Relaxed point defects in Sr3BPO3 (P63/mmc)

Each is one defect in a periodic cell, named by the atoms that it adds and removes. Nearby atoms may have rearranged, and its site needn't be the most stable one. Unless it was free, the lattice is the bulk crystal's, which may come from another functional.

One O vacancy (B8O23P8Sr24, charge +2), loosely relaxed in r2SCAN+rVV10:
63
Lattice="10.4912 0 0 5.2456 9.0856 0 0 0 12.6572" pbc="T T T"
P 7.878 4.537 0
P 5.276 9.078 0.033
P 10.452 9.076 0.03
P 2.614 4.505 0.053
Sr 7.869 7.416 1.124
Sr 5.312 3.07 1.198
Sr 10.432 3.061 1.201
Sr 13.111 7.599 1.191
B 2.636 1.926 3.146
O 7.869 0.166 3.166
B 7.871 1.555 3.167
O 1.38 1.977 3.156
O 3.888 2.046 3.159
O 6.675 2.239 3.167
O 9.072 2.235 3.167
Sr 7.873 4.554 3.165
O 5.273 4.726 3.165
O 10.479 4.721 3.166
Sr 13.118 4.788 3.173
B 5.272 6.109 3.166
B 10.472 6.105 3.167
O 4.062 6.784 3.167
O 6.466 6.829 3.166
O 9.275 6.821 3.167
O 11.678 6.788 3.168
Sr 15.589 9.049 3.169
Sr 10.639 9.056 3.171
Sr 5.302 3.068 5.132
Sr 10.437 3.062 5.131
Sr 13.11 7.606 5.147
Sr 7.867 7.441 5.201
P 2.614 4.507 6.27
P 7.879 4.53 6.331
P 5.28 9.077 6.294
P 10.451 9.072 6.296
Sr 2.627 1.5 7.589
Sr 7.866 1.485 7.629
Sr 5.216 6.042 7.626
Sr 10.517 6.044 7.62
O 4.047 2.321 9.495
O 6.435 2.322 9.495
O 9.297 2.323 9.494
O 11.686 2.322 9.495
B 5.24 3.01 9.495
B 10.493 3.011 9.495
O 5.239 4.389 9.496
O 10.494 4.39 9.495
Sr 2.623 4.5 9.486
Sr 7.864 4.528 9.496
O 6.672 6.863 9.493
O 9.061 6.862 9.493
O 11.918 6.86 9.497
O 14.301 6.86 9.498
B 7.867 7.554 9.493
B 13.11 7.551 9.496
O 7.867 8.931 9.492
O 13.109 8.928 9.495
Sr 5.256 9.075 9.488
Sr 10.476 9.078 9.487
Sr 2.625 1.498 11.396
Sr 7.865 1.493 11.358
Sr 5.223 6.046 11.363
Sr 10.509 6.049 11.368

One O vacancy (B8O23P8Sr24, charge +1, atomic moments summing to 0.4 μB), loosely relaxed in r2SCAN+rVV10:
63
Lattice="10.4912 0 0 5.2456 9.0856 0 0 0 12.6572" pbc="T T T"
P 13.11 4.542 0.016
P 5.252 9.08 0.033
P 10.483 9.077 0.028
Sr 5.264 3.048 1.244
Sr 10.475 3.049 1.243
Sr 7.873 7.484 1.174
Sr 13.111 7.575 1.235
Sr 5.335 0.002 3.169
Sr 10.402 0 3.171
O 7.87 0.157 3.164
B 7.87 1.541 3.165
B 2.629 1.57 3.158
O 1.412 2.094 3.166
O 3.833 2.121 3.165
O 6.675 2.227 3.165
O 9.066 2.227 3.165
Sr 7.87 4.552 3.166
Sr 13.117 4.609 3.17
O 5.273 4.716 3.165
O 10.475 4.713 3.166
B 5.262 6.098 3.165
B 10.481 6.095 3.166
O 4.054 6.766 3.165
O 6.455 6.816 3.164
O 9.288 6.811 3.166
O 11.687 6.766 3.166
Sr 5.261 3.049 5.087
Sr 10.476 3.048 5.089
Sr 13.112 7.579 5.098
Sr 7.869 7.489 5.156
P 7.873 4.543 6.341
P 13.11 4.543 6.313
P 5.256 9.079 6.295
P 10.48 9.075 6.302
Sr 2.625 1.506 7.589
Sr 7.867 1.497 7.612
Sr 5.233 6.055 7.612
Sr 10.505 6.056 7.607
Sr 5.237 -0.001 9.49
O 4.049 2.332 9.493
O 6.438 2.333 9.493
O 9.296 2.335 9.493
O 11.685 2.333 9.494
B 5.242 3.021 9.493
B 10.492 3.022 9.493
O 5.242 4.4 9.493
O 10.492 4.402 9.494
Sr 2.624 4.523 9.49
Sr 7.865 4.541 9.492
O 6.674 6.875 9.493
O 9.062 6.875 9.494
O 11.918 6.874 9.495
O 14.304 6.874 9.495
B 7.868 7.565 9.494
B 13.111 7.564 9.495
O 7.868 8.944 9.494
O 13.111 8.942 9.494
Sr 5.254 9.083 9.487
Sr 2.625 1.509 11.397
Sr 7.865 1.503 11.373
Sr 5.234 6.054 11.373
Sr 10.502 6.057 11.38
P 7.87 4.543 12.645

One B vacancy (B7O24P8Sr24, charge -3), loosely relaxed in r2SCAN+rVV10:
63
Lattice="10.4912 0 0 5.2456 9.0856 0 0 0 12.6572" pbc="T T T"
P 5.242 0.001 0.042
P 2.647 4.556 0.072
P 7.842 4.559 0.06
P 5.248 9.058 0.055
Sr 5.248 3.032 1.243
Sr 10.491 3.03 1.225
Sr 7.868 7.564 1.245
Sr 13.116 7.566 1.242
Sr 5.249 0.002 3.173
O 2.624 0.138 3.164
O 7.872 0.138 3.164
B 2.621 1.517 3.164
B 7.873 1.517 3.165
O 1.427 2.208 3.164
O 3.816 2.205 3.164
O 6.679 2.206 3.165
O 9.068 2.207 3.165
Sr 2.631 4.548 3.171
Sr 7.865 4.548 3.17
O 5.247 4.68 3.164
O 10.494 4.676 3.165
B 5.247 6.059 3.165
B 10.493 6.055 3.165
O 4.053 6.749 3.165
O 6.441 6.748 3.165
O 9.3 6.747 3.165
O 11.686 6.746 3.165
Sr 5.247 9.081 3.172
Sr 5.244 3.034 5.089
Sr 10.489 3.032 5.11
Sr 7.865 7.571 5.089
Sr 13.114 7.573 5.092
P 5.241 0.001 6.283
P 2.65 4.554 6.253
P 7.843 4.56 6.268
P 5.251 9.056 6.269
Sr 2.595 1.535 7.663
Sr 7.897 1.529 7.666
Sr 10.494 6.019 7.655
Sr 5.243 6.053 7.707
Sr 5.246 0.002 9.485
Sr 10.483 0.301 9.483
O 1.432 2.197 9.495
O 9.056 2.199 9.497
O 4.076 2.325 9.495
O 6.411 2.326 9.495
B 5.243 3.032 9.495
O 5.241 4.403 9.494
Sr 8.122 4.383 9.491
Sr 12.858 4.39 9.486
O 10.488 4.688 9.498
O 6.68 6.883 9.496
O 9.063 6.911 9.496
O 11.918 6.909 9.495
O 14.3 6.88 9.496
B 7.867 7.569 9.495
B 13.114 7.566 9.494
O 7.895 8.934 9.494
O 13.087 8.931 9.494
Sr 2.595 1.538 11.322
Sr 7.892 1.533 11.318
Sr 10.494 6.026 11.332
Sr 5.241 6.054 11.279

One B vacancy (B7O24P8Sr24, charge -2, atomic moments summing to 0.9 μB), loosely relaxed in r2SCAN+rVV10:
63
Lattice="10.4912 0 0 5.2456 9.0856 0 0 0 12.6572" pbc="T T T"
P 5.259 0.018 0.032
P 2.646 4.555 0.047
P 7.838 4.547 0.051
P 5.236 9.052 0.055
Sr 10.497 3.032 1.234
Sr 7.865 7.567 1.248
Sr 5.239 3.034 1.252
Sr 13.116 7.56 1.25
Sr 5.249 0.006 3.164
Sr 10.49 0 3.163
O 2.623 0.136 3.167
O 7.871 0.137 3.166
B 2.62 1.515 3.166
B 7.872 1.516 3.166
O 1.426 2.205 3.166
O 3.814 2.204 3.166
O 6.678 2.205 3.166
O 9.066 2.206 3.166
Sr 2.628 4.543 3.164
Sr 7.864 4.54 3.164
O 5.247 4.68 3.166
O 10.491 4.676 3.167
B 5.247 6.058 3.166
B 10.491 6.055 3.166
O 4.053 6.747 3.167
O 6.442 6.748 3.166
O 9.298 6.747 3.166
O 11.684 6.745 3.166
Sr 5.238 3.034 5.079
Sr 10.495 3.033 5.098
Sr 7.865 7.568 5.084
Sr 13.115 7.562 5.082
P 5.259 0.018 6.299
P 7.84 4.546 6.281
P 2.646 4.554 6.286
P 5.236 9.052 6.277
Sr 2.58 1.528 7.64
Sr 7.893 1.52 7.598
Sr 5.235 6.036 7.673
Sr 10.488 6.028 7.653
Sr 5.245 0 9.494
Sr 10.51 0.16 9.496
O 1.317 2.188 9.492
O 9.19 2.231 9.492
O 4.082 2.323 9.492
O 6.452 2.327 9.493
B 5.263 3.029 9.493
O 5.257 4.396 9.492
Sr 12.847 4.407 9.497
Sr 8.082 4.458 9.496
O 10.458 4.661 9.493
O 6.674 6.889 9.493
O 9.057 6.922 9.493
O 11.933 6.934 9.492
O 14.313 6.901 9.493
B 7.86 7.58 9.493
B 13.132 7.594 9.492
O 7.88 8.948 9.492
O 13.117 8.972 9.491
Sr 2.578 1.53 11.344
Sr 5.234 6.038 11.313
Sr 10.489 6.028 11.332
Sr 7.894 1.521 11.386

One interstitial P atom (B8O24P9Sr24, charge +1, atomic moments summing to 0.9 μB), loosely relaxed in r2SCAN+rVV10:
65
Lattice="10.4912 0 0 5.2456 9.0856 0 0 0 12.6572" pbc="T T T"
P 5.224 0.012 0.016
P 7.846 4.554 0.016
P 13.092 4.555 0.017
P 9.519 0.318 0.165
Sr 10.465 3.127 1.313
Sr 5.241 3.013 1.371
Sr 8.149 7.4 1.433
Sr 12.885 7.45 1.374
O 1.413 2.16 3.126
O 4.049 6.739 3.142
O 2.628 0.103 3.213
O 7.849 0.111 3.237
B 2.614 1.48 3.187
B 7.861 1.488 3.222
O 3.8 2.187 3.238
O 6.667 2.187 3.243
O 9.056 2.178 3.201
Sr 2.636 4.502 3.237
O 10.489 4.642 3.241
O 5.234 4.667 3.229
B 5.242 6.047 3.182
O 6.441 6.731 3.185
Sr 5.244 9.047 3.205
Sr 5.243 0.029 3.303
Sr 7.832 4.496 3.268
B 10.493 6.012 3.343
O 11.677 6.706 3.327
O 9.31 6.7 3.407
Sr 5.221 3.037 5.147
Sr 10.485 2.983 5.089
Sr 13.136 7.569 5.122
Sr 7.82 7.576 5.152
P 5.223 0.012 6.348
P 10.469 0.012 6.345
P 7.846 4.554 6.347
P 13.091 4.554 6.345
Sr 7.872 1.533 7.539
Sr 10.471 6.073 7.542
Sr 2.558 1.54 7.568
Sr 5.209 6.125 7.602
O 6.384 2.409 9.283
B 5.2 3.097 9.347
O 4.016 2.403 9.363
O 5.205 4.467 9.448
Sr 7.86 4.613 9.421
O 9.027 6.922 9.446
Sr 10.451 9.081 9.389
Sr 10.45 0.061 9.486
O 9.253 2.378 9.508
B 10.452 3.061 9.511
O 10.46 4.441 9.464
Sr 13.058 4.607 9.453
O 6.638 6.932 9.489
O 11.893 6.922 9.453
B 7.833 7.621 9.468
B 13.08 7.629 9.505
O 7.846 8.998 9.455
O 13.066 9.006 9.48
O 11.645 2.369 9.552
O 14.281 6.949 9.565
Sr 2.809 1.658 11.318
Sr 7.542 1.71 11.257
Sr 10.452 6.096 11.321
Sr 5.228 5.981 11.376
P 6.179 8.789 12.525

One interstitial P atom (B8O24P9Sr24, charge +3), loosely relaxed in r2SCAN+rVV10:
65
Lattice="10.4912 0 0 5.2456 9.0856 0 0 0 12.6572" pbc="T T T"
P 10.494 9.084 -0.001
P 5.226 8.14 0.361
Sr 5.246 3.029 1.363
Sr 10.519 3.299 1.432
Sr 8.055 7.518 1.382
Sr 12.914 7.487 1.365
O 7.889 0.14 3.146
O 2.615 0.144 3.166
B 2.619 1.524 3.189
B 7.888 1.521 3.173
O 1.425 2.215 3.183
O 3.817 2.21 3.226
O 6.691 2.209 3.213
O 9.084 2.21 3.169
O 5.251 4.69 3.217
B 5.253 6.072 3.207
O 4.056 6.761 3.197
O 6.451 6.756 3.218
Sr 5.252 0.051 3.254
Sr 2.675 4.541 3.27
Sr 7.834 4.54 3.269
B 10.495 6.077 3.325
O 9.307 6.759 3.283
O 11.685 6.759 3.289
Sr 5.252 9.082 3.3
O 10.497 4.706 3.355
Sr 5.255 3.028 5.119
Sr 10.493 3.018 5.128
Sr 7.877 7.577 5.111
Sr 13.119 7.579 5.103
P 2.625 4.541 6.328
P 7.87 4.541 6.329
P 5.248 9.084 6.33
P 10.494 9.084 6.331
Sr 7.865 1.504 7.543
Sr 5.248 6.064 7.524
Sr 10.487 6.054 7.535
Sr 2.622 1.502 7.552
B 5.246 3.005 9.33
O 5.244 4.376 9.299
Sr -0.001 0 9.355
O 4.057 2.322 9.367
O 6.435 2.322 9.373
O 9.29 2.326 9.438
B 10.488 3.009 9.448
O 10.49 4.392 9.437
Sr 7.908 4.541 9.386
Sr 13.065 4.54 9.384
O 9.05 6.872 9.441
O 11.924 6.872 9.43
Sr 10.489 9.03 9.398
O 11.685 2.32 9.458
O 6.657 6.871 9.485
O 14.316 6.866 9.472
B 7.853 7.561 9.482
B 13.122 7.557 9.467
O 7.853 8.941 9.509
O 13.126 8.937 9.49
Sr 5.224 5.78 11.223
Sr 2.822 1.595 11.292
Sr 7.688 1.566 11.276
Sr 10.494 6.051 11.292
P 10.515 0.934 12.297
P 2.625 4.542 12.655
P 7.87 4.542 12.655

One interstitial P atom (B8O24P9Sr24, charge -1), loosely relaxed in r2SCAN+rVV10:
65
Lattice="10.4912 0 0 5.2456 9.0856 0 0 0 12.6572" pbc="T T T"
P 5.223 0.013 0.014
P 1.052 0.096 0.011
P 7.847 4.555 0.019
P 13.094 4.554 0.017
P 14.648 9.012 0.021
Sr 10.477 2.864 1.179
Sr 5.215 2.99 1.347
Sr 8.088 7.438 1.367
Sr 12.817 7.42 1.393
Sr 5.212 8.98 2.955
O 6.413 6.687 3.148
B 2.603 1.444 3.217
B 7.835 1.443 3.213
O 1.406 2.126 3.176
O 9.034 2.121 3.151
O 3.79 2.159 3.231
O 6.651 2.163 3.236
Sr 2.589 4.466 3.201
Sr 7.852 4.466 3.185
O 5.223 4.621 3.214
O 10.461 4.585 3.169
B 5.217 6 3.182
O 4.019 6.679 3.19
O 2.639 0.072 3.28
O 7.798 0.071 3.286
B 10.461 5.952 3.326
Sr 10.467 9.072 3.314
O 11.645 6.645 3.397
O 9.28 6.652 3.367
Sr 10.463 2.917 5.03
Sr 5.226 3.034 5.139
Sr 7.768 7.547 5.115
Sr 13.159 7.551 5.133
P 5.224 0.012 6.347
P 10.467 0.011 6.342
P 7.846 4.554 6.347
P 13.091 4.556 6.339
Sr 2.535 1.556 7.554
Sr 7.923 1.561 7.575
Sr 10.468 6.075 7.552
Sr 5.233 6.19 7.661
O 4.048 2.466 9.286
O 6.413 2.457 9.329
Sr 5.229 0.04 9.383
B 5.231 3.158 9.363
O 7.897 9.037 9.4
O 13.054 9.036 9.408
O 9.28 2.423 9.544
O 11.675 2.431 9.501
B 10.476 3.109 9.512
O 5.231 4.525 9.519
O 10.469 4.489 9.483
Sr 7.837 4.644 9.513
Sr 13.104 4.645 9.486
O 9.044 6.946 9.468
O 11.902 6.949 9.462
O 6.66 6.989 9.542
O 14.286 6.982 9.51
B 7.86 7.666 9.482
B 13.09 7.664 9.472
Sr 10.48 0.128 9.731
Sr 2.878 1.69 11.296
Sr 7.607 1.661 11.322
Sr 10.484 6.118 11.351
Sr 5.219 6.244 11.51

One interstitial P atom (B8O24P9Sr24, charge +2, atomic moments summing to 0.5 μB), loosely relaxed in r2SCAN+rVV10:
65
Lattice="10.4912 0 0 5.2456 9.0856 0 0 0 12.6572" pbc="T T T"
P 2.624 4.541 0
P 7.87 4.541 0
P 10.493 9.083 0.001
P 5.138 8.086 0.158
Sr 7.978 7.522 1.321
Sr 5.239 3.052 1.356
Sr 10.493 3.381 1.416
Sr 12.93 7.485 1.354
O 2.594 0.17 3.117
O 7.878 0.168 3.124
Sr 10.479 0.044 3.183
Sr 5.236 0.053 3.218
B 2.602 1.55 3.17
B 7.872 1.547 3.166
O 3.805 2.227 3.225
O 6.673 2.23 3.216
O 9.06 2.248 3.168
O 1.417 2.254 3.18
O 5.241 4.701 3.239
B 5.235 6.085 3.212
O 4.037 6.766 3.217
O 6.432 6.771 3.198
Sr 2.657 4.561 3.283
Sr 7.826 4.565 3.26
B 10.474 6.102 3.336
O 9.283 6.782 3.254
O 11.667 6.781 3.299
O 10.477 4.733 3.402
Sr 5.244 3.018 5.136
Sr 10.488 2.995 5.13
Sr 7.834 7.63 5.078
Sr 13.136 7.63 5.094
P 2.624 4.541 6.325
P 7.872 4.542 6.326
P 5.247 9.084 6.326
P 10.493 9.083 6.326
Sr 5.253 6.087 7.528
Sr 10.496 6.064 7.52
Sr 2.604 1.452 7.563
Sr 7.906 1.451 7.579
B 5.267 2.978 9.319
O 5.265 4.347 9.251
O 4.075 2.3 9.357
O 6.458 2.298 9.401
O 11.704 2.316 9.439
B 10.506 2.997 9.443
O 10.5 4.381 9.417
Sr 7.914 4.516 9.395
Sr 13.086 4.52 9.375
O 9.069 6.852 9.439
O 11.936 6.853 9.43
Sr 10.506 9.029 9.438
O 9.309 2.31 9.458
O 6.682 6.834 9.487
O 14.324 6.827 9.476
B 7.869 7.535 9.489
B 13.139 7.531 9.486
O 7.864 8.914 9.531
O 13.148 8.91 9.538
Sr 5.263 9.037 9.471
Sr 5.249 5.698 11.238
Sr 2.811 1.597 11.3
Sr 7.764 1.56 11.333
Sr 10.503 6.03 11.298
P 10.603 0.995 12.498

One interstitial P atom (B8O24P9Sr24, charge -2, atomic moments summing to 0.2 μB), relaxed in r2SCAN+rVV10:
65
Lattice="10.4912 0 0 5.2456 9.0856 0 0 0 12.6572" pbc="T T T"
P 5.224 0.012 0.014
P 1.059 0.074 0.016
P 7.845 4.555 0.017
P 13.092 4.554 0.017
P 14.639 9.032 0.015
Sr 10.472 2.912 1.171
Sr 5.221 2.987 1.307
Sr 8.14 7.415 1.357
Sr 12.77 7.394 1.369
Sr 5.217 8.974 2.916
O 9.036 2.12 3.144
B 2.603 1.444 3.216
B 7.838 1.441 3.206
O 1.407 2.127 3.173
O 3.79 2.159 3.231
O 6.654 2.161 3.231
Sr 2.592 4.469 3.184
Sr 7.858 4.471 3.167
O 5.226 4.618 3.209
O 10.464 4.58 3.216
B 5.219 5.998 3.183
O 4.021 6.677 3.194
O 6.416 6.683 3.156
O 2.641 0.072 3.281
O 7.801 0.07 3.282
B 10.461 5.953 3.345
Sr 10.468 9.062 3.288
O 9.277 6.647 3.426
O 11.647 6.642 3.432
Sr 10.461 2.916 5.029
Sr 5.225 3.028 5.126
Sr 7.763 7.552 5.12
Sr 13.162 7.554 5.129
P 5.223 0.012 6.345
P 10.47 0.013 6.343
P 7.848 4.556 6.348
P 13.091 4.554 6.346
Sr 2.535 1.556 7.56
Sr 7.927 1.558 7.573
Sr 10.467 6.08 7.562
Sr 5.232 6.192 7.663
O 4.046 2.467 9.261
O 6.416 2.463 9.267
B 5.232 3.157 9.348
Sr 5.228 0.049 9.405
O 7.894 9.038 9.406
O 13.052 9.035 9.407
O 9.279 2.425 9.538
O 11.674 2.432 9.496
B 10.475 3.111 9.509
O 5.228 4.529 9.479
O 10.468 4.491 9.485
Sr 7.835 4.637 9.526
Sr 13.104 4.64 9.505
O 9.04 6.947 9.462
O 11.902 6.948 9.46
O 6.658 6.989 9.548
O 14.286 6.981 9.517
B 7.857 7.668 9.485
B 13.089 7.664 9.474
Sr 10.476 0.132 9.771
Sr 2.922 1.715 11.321
Sr 7.553 1.695 11.331
Sr 10.474 6.125 11.386
Sr 5.22 6.197 11.519

One interstitial Sr atom (B8O24P8Sr25, charge +2), loosely relaxed in r2SCAN+rVV10:
65
Lattice="10.4912 0 0 5.2456 9.0856 0 0 0 12.6572" pbc="T T T"
P 0.12 0.07 0.046
P 5.06 0.072 0.031
P 2.592 4.34 0.028
P 7.838 4.527 0.042
Sr 2.582 1.488 1.086
Sr 5.449 3.143 1.333
Sr 10.229 3.145 1.332
Sr 7.839 7.278 1.326
Sr 13.094 7.561 1.297
O 7.847 0.121 3.148
O 4.029 6.734 3.147
O 11.661 6.733 3.148
B 7.847 1.498 3.218
O 6.657 2.192 3.243
O 9.038 2.191 3.25
Sr 13.089 4.568 3.25
O 5.229 4.668 3.241
O 10.463 4.666 3.239
B 5.222 6.046 3.216
B 10.468 6.044 3.212
O 6.418 6.731 3.248
O 9.272 6.728 3.239
O 2.605 0.137 3.342
O 1.42 2.185 3.332
O 3.786 2.188 3.305
Sr 10.5 9.051 3.25
Sr 15.684 9.053 3.266
Sr 7.843 4.527 3.376
B 2.606 1.505 3.521
Sr 13.088 7.556 5.103
Sr 5.252 3.033 5.159
Sr 10.437 3.034 5.165
Sr 7.845 7.523 5.167
P 13.089 4.568 6.303
P 10.504 9.049 6.307
P 15.67 9.046 6.323
P 7.841 4.525 6.394
Sr 2.593 1.492 7.373
Sr 7.845 1.488 7.577
Sr 5.216 6.045 7.578
Sr 10.467 6.039 7.576
O 4.053 2.336 9.214
O 11.631 2.333 9.226
O 7.84 8.901 9.226
B 5.237 3.02 9.397
B 10.447 3.019 9.404
Sr 13.087 4.549 9.386
B 7.841 7.533 9.404
Sr 10.487 9.054 9.394
Sr 15.688 9.053 9.411
O 6.418 2.321 9.49
O 9.264 2.32 9.496
O 5.222 4.393 9.488
O 10.463 4.392 9.489
Sr 7.842 4.525 9.497
O 6.644 6.859 9.495
O 9.038 6.859 9.489
O 11.894 6.863 9.504
O 14.28 6.863 9.512
B 13.087 7.553 9.507
O 13.087 8.931 9.514
Sr 2.609 1.504 10.871
Sr 10.461 6.037 11.347
Sr 7.836 1.501 11.351
Sr 5.221 6.033 11.352

One interstitial Sr atom (B8O24P8Sr25, charge +1, atomic moments summing to 0.2 μB), relaxed in r2SCAN+rVV10:
65
Lattice="10.4912 0 0 5.2456 9.0856 0 0 0 12.6572" pbc="T T T"
P 0.142 0.067 0.045
P 5.053 0.072 0.032
P 2.609 4.344 -0.001
P 7.847 4.581 0.006
Sr 2.599 1.512 1.08
Sr 5.523 3.068 1.303
Sr 10.159 3.063 1.302
Sr 7.835 7.315 1.293
Sr 13.097 7.679 1.29
O 4.029 6.733 3.146
O 11.66 6.732 3.131
Sr 13.089 4.572 3.167
O 5.23 4.661 3.213
O 10.46 4.661 3.209
B 5.221 6.04 3.199
B 10.468 6.04 3.19
O 6.418 6.726 3.243
O 9.272 6.726 3.233
O 2.599 0.132 3.346
O 7.845 0.118 3.256
B 7.844 1.498 3.262
O 1.413 2.179 3.338
O 3.784 2.18 3.327
O 6.652 2.192 3.304
O 9.034 2.194 3.307
Sr 10.499 9.051 3.253
Sr 15.681 9.052 3.274
Sr 7.844 4.534 3.355
B 2.6 1.5 3.526
Sr 13.086 7.528 5.1
Sr 5.233 3.046 5.152
Sr 10.453 3.047 5.156
Sr 7.845 7.517 5.154
P 13.087 4.566 6.303
P 10.495 9.04 6.325
P 15.679 9.039 6.331
P 7.843 4.535 6.389
Sr 2.592 1.487 7.383
Sr 7.845 1.49 7.577
Sr 10.466 6.047 7.587
Sr 5.221 6.051 7.584
O 4.047 2.333 9.223
O 11.634 2.333 9.224
O 7.84 8.9 9.218
B 5.232 3.019 9.395
B 10.449 3.019 9.397
Sr 13.089 4.544 9.412
B 7.841 7.533 9.402
Sr 10.485 9.057 9.42
Sr 15.689 9.057 9.417
O 6.416 2.322 9.476
O 9.265 2.322 9.476
O 5.22 4.392 9.481
O 10.465 4.393 9.484
Sr 7.843 4.526 9.501
O 6.644 6.857 9.483
O 9.039 6.859 9.481
O 11.893 6.862 9.504
O 14.281 6.863 9.508
B 13.087 7.551 9.504
O 13.087 8.929 9.505
Sr 2.593 1.479 10.902
Sr 7.841 1.507 11.372
Sr 5.229 6.035 11.373
Sr 10.456 6.036 11.372

O in place of one P atom (B8O25P7Sr24, charge +1), relaxed in r2SCAN+rVV10:
64
Lattice="10.4912 0 0 5.2456 9.0856 0 0 0 12.6572" pbc="T T T"
P 10.492 9.046 0.07
Sr 10.494 2.953 1.157
Sr 5.245 2.948 1.283
Sr 8.066 7.479 1.307
Sr 12.919 7.478 1.307
O 4.058 6.741 3.039
O 6.437 6.742 3.042
O 2.612 0.089 3.119
O 7.881 0.089 3.12
B 2.619 1.471 3.138
B 7.876 1.471 3.138
O 1.418 2.146 3.087
O 9.077 2.148 3.092
Sr 7.869 4.482 3.147
O 10.493 4.628 3.149
O 5.246 4.662 3.132
B 5.248 6.037 3.071
O 3.81 2.163 3.198
O 6.685 2.162 3.193
Sr 2.622 4.482 3.152
B 10.493 5.998 3.198
O 9.303 6.697 3.212
O 11.683 6.697 3.217
Sr 5.243 9.064 3.237
Sr 10.491 9.079 3.277
Sr 10.491 3.017 5.051
Sr 5.249 3.052 5.089
Sr 7.85 7.51 5.062
Sr 13.137 7.514 5.062
P 2.637 4.55 6.304
P 7.858 4.551 6.305
P 5.247 9.052 6.316
P 10.493 9.076 6.37
Sr 2.651 1.463 7.605
Sr 7.839 1.463 7.602
Sr 5.247 6.115 7.629
Sr 10.491 6.129 7.578
O 9.296 2.368 9.394
O 11.685 2.369 9.394
B 10.491 3.052 9.401
O 5.246 4.393 9.439
O 10.492 4.43 9.434
Sr 7.881 4.547 9.413
Sr 13.104 4.546 9.418
O 4.045 2.336 9.528
O 6.447 2.336 9.527
B 5.246 3.009 9.495
O 9.045 6.899 9.495
O 11.937 6.899 9.495
Sr 5.246 0.027 9.603
O 6.653 6.898 9.612
O 14.328 6.899 9.612
B 7.853 7.584 9.572
B 13.129 7.584 9.575
O 7.842 8.963 9.613
O 13.142 8.963 9.62
Sr 10.496 0.058 9.655
Sr 10.492 6.014 11.342
Sr 2.45 1.599 11.415
Sr 8.043 1.603 11.42
Sr 5.245 5.833 11.351
O 10.49 0.978 12.173
P 7.859 4.564 12.638
P 13.125 4.564 12.643

O in place of one B atom (B7O25P8Sr24, charge +1), loosely relaxed in r2SCAN+rVV10:
64
Lattice="10.4912 0 0 5.2456 9.0856 0 0 0 12.6572" pbc="T T T"
P 10.476 0.004 0.018
P 7.861 4.548 0.003
P 13.11 4.561 0.027
P 10.524 9.071 0.004
Sr 5.249 3.038 1.273
Sr 10.505 3.031 1.275
Sr 7.867 7.575 1.277
Sr 13.115 7.576 1.279
Sr 5.249 0.004 3.173
Sr 10.488 0.012 3.171
O 2.623 0.142 3.165
O 7.871 0.144 3.166
B 2.62 1.521 3.17
B 7.871 1.523 3.17
O 1.427 2.211 3.18
O 3.815 2.209 3.163
O 6.677 2.213 3.17
O 9.065 2.213 3.174
Sr 7.877 4.546 3.158
Sr 13.108 4.551 3.171
O 5.249 4.683 3.168
O 10.491 4.681 3.177
B 5.248 6.062 3.163
B 10.49 6.06 3.172
O 4.055 6.751 3.156
O 6.442 6.752 3.165
O 9.296 6.751 3.17
O 11.684 6.751 3.169
Sr 13.126 7.572 5.044
Sr 5.23 3.038 5.057
Sr 10.497 3.028 5.09
Sr 7.859 7.587 5.057
P 7.851 4.558 6.317
P 13.114 4.563 6.323
P 10.509 9.077 6.326
P 15.721 9.084 6.328
Sr 7.805 1.472 7.533
Sr 10.496 6.13 7.537
Sr 2.66 1.49 7.618
Sr 5.192 6.088 7.628
O 10.179 3.219 8.715
O 9.214 2.429 9.388
O 10.384 4.441 9.404
Sr 0.078 0.107 9.499
O 1.46 2.174 9.55
O 4.128 2.297 9.501
O 6.498 2.355 9.509
B 5.287 3.021 9.503
Sr 2.567 4.414 9.505
O 5.242 4.401 9.497
Sr 7.794 4.582 9.479
O 9.074 6.82 9.499
O 6.677 6.891 9.499
O 11.918 6.871 9.51
O 14.306 6.876 9.513
B 7.895 7.539 9.504
B 13.121 7.565 9.512
O 7.948 8.905 9.515
O 13.126 8.954 9.509
Sr 10.509 9.078 9.513
Sr 2.661 1.499 11.402
Sr 7.877 1.529 11.414
Sr 10.478 6.048 11.416
Sr 5.211 6.077 11.379

O in place of one B atom (B7O25P8Sr24, charge -1), loosely relaxed in r2SCAN+rVV10:
64
Lattice="10.4912 0 0 5.2456 9.0856 0 0 0 12.6572" pbc="T T T"
P 7.858 4.563 0.018
P 13.121 4.561 0.021
P 5.247 9.084 0.021
P 10.495 9.071 0.022
Sr 10.496 3.03 1.229
Sr 5.243 3.053 1.247
Sr 7.852 7.571 1.258
Sr 13.13 7.568 1.251
Sr 7.878 4.552 3.149
Sr 5.247 0.008 3.152
Sr 10.495 0.013 3.152
O 2.622 0.144 3.156
O 7.872 0.144 3.156
B 2.621 1.523 3.155
B 7.87 1.523 3.155
O 1.427 2.213 3.154
O 3.816 2.213 3.155
O 6.676 2.214 3.156
O 9.065 2.212 3.154
Sr 13.108 4.55 3.151
O 5.247 4.686 3.158
O 10.492 4.681 3.154
B 5.245 6.064 3.157
B 10.491 6.06 3.155
O 4.053 6.754 3.156
O 6.438 6.753 3.156
O 9.299 6.752 3.154
O 11.685 6.752 3.154
Sr 10.495 3.03 5.081
Sr 5.239 3.051 5.066
Sr 7.85 7.572 5.053
Sr 13.129 7.565 5.055
P 2.635 4.559 6.29
P 7.853 4.56 6.288
P 5.245 9.081 6.289
P 10.492 9.072 6.292
Sr 10.493 6.085 7.542
Sr 2.668 1.497 7.567
Sr 7.822 1.493 7.566
Sr 5.239 6.081 7.628
Sr 10.488 0.199 9.485
O 1.563 2.222 9.486
O 8.932 2.237 9.479
O 4.077 2.317 9.483
O 6.415 2.317 9.483
B 5.245 3.022 9.484
O 10.489 3.128 9.487
O 5.245 4.403 9.484
Sr 7.903 4.477 9.488
Sr 13.07 4.472 9.486
O 10.491 4.631 9.489
O 6.675 6.881 9.482
O 9.065 6.858 9.483
O 11.912 6.863 9.484
O 14.302 6.873 9.484
B 7.875 7.553 9.482
B 13.106 7.551 9.483
O 7.903 8.923 9.481
O 13.084 8.923 9.481
Sr 10.491 9.08 9.487
Sr 5.239 6.087 11.339
Sr 2.666 1.492 11.402
Sr 7.823 1.492 11.399
Sr 10.491 6.092 11.425
